Relaxed surfaces of IrMg3O6 (R3)

Miller indices refer to the conventional cell with roughly a = 5.1 Å, c = 13.8 Å. A slab's termination, or an adsorbate's site, needn't be the most stable one. Unless it was free, the lattice is the bulk crystal's, which may come from another functional.

A (0001) slab (6 Ir, 18 Mg and 36 O atoms), relaxed in r2SCAN with the first 20 atoms held:
60
Lattice="5.1246 0 0 0.0042 8.8688 0 0 0 27.4683" pbc="T T F"
Mg 5.115 2.965 11.755
Mg 2.554 7.399 11.755
O 1.602 0.148 12.567
O 4.182 1.337 12.565
O 1.868 2.974 12.563
O 4.166 4.583 12.567
O 1.621 5.771 12.565
O 4.432 7.408 12.563
Ir 2.551 1.485 13.562
Ir 5.115 5.92 13.562
Mg 5.112 0.009 13.994
Mg 2.552 4.443 13.994
O 3.274 0.158 14.788
O 1.038 1.521 14.791
O 3.331 2.778 14.795
O 0.714 4.592 14.788
O 3.602 5.955 14.791
O 0.771 7.213 14.795
Mg 5.11 2.963 15.713
Mg 2.55 7.398 15.713
O 4.193 1.636 7.989
O 1.602 2.828 7.986
O 4.433 4.422 7.987
O 1.633 6.07 7.989
O 4.166 7.262 7.986
O 1.873 8.856 7.987
Mg 5.119 0.005 8.514
Mg 2.559 4.44 8.514
Ir 5.118 2.96 8.897
Ir 2.558 7.395 8.896
Mg 2.555 1.484 9.271
Mg 5.119 5.918 9.271
O 0.679 1.532 10.132
O 3.536 3.078 10.136
O 0.88 4.27 10.14
O 3.244 5.966 10.132
O 0.976 7.512 10.136
O 3.445 8.705 10.14
Mg 5.114 0.005 11.236
Mg 2.554 4.439 11.236
Mg 2.547 1.488 16.321
Mg 5.111 5.923 16.321
O 4.381 1.479 17.21
O 1.641 3.08 17.213
O 4.185 4.342 17.21
O 1.821 5.914 17.21
O 4.205 7.514 17.213
O 1.625 8.777 17.21
Ir 5.108 0.011 18.261
Ir 2.548 4.446 18.261
Mg 5.11 2.97 18.496
Mg 2.549 7.404 18.496
O 0.698 1.374 19.407
O 3.369 3.146 19.407
O 1.012 4.383 19.412
O 3.262 5.808 19.407
O 0.809 7.58 19.407
O 3.577 8.817 19.412
Mg 2.545 1.489 19.723
Mg 5.109 5.923 19.723
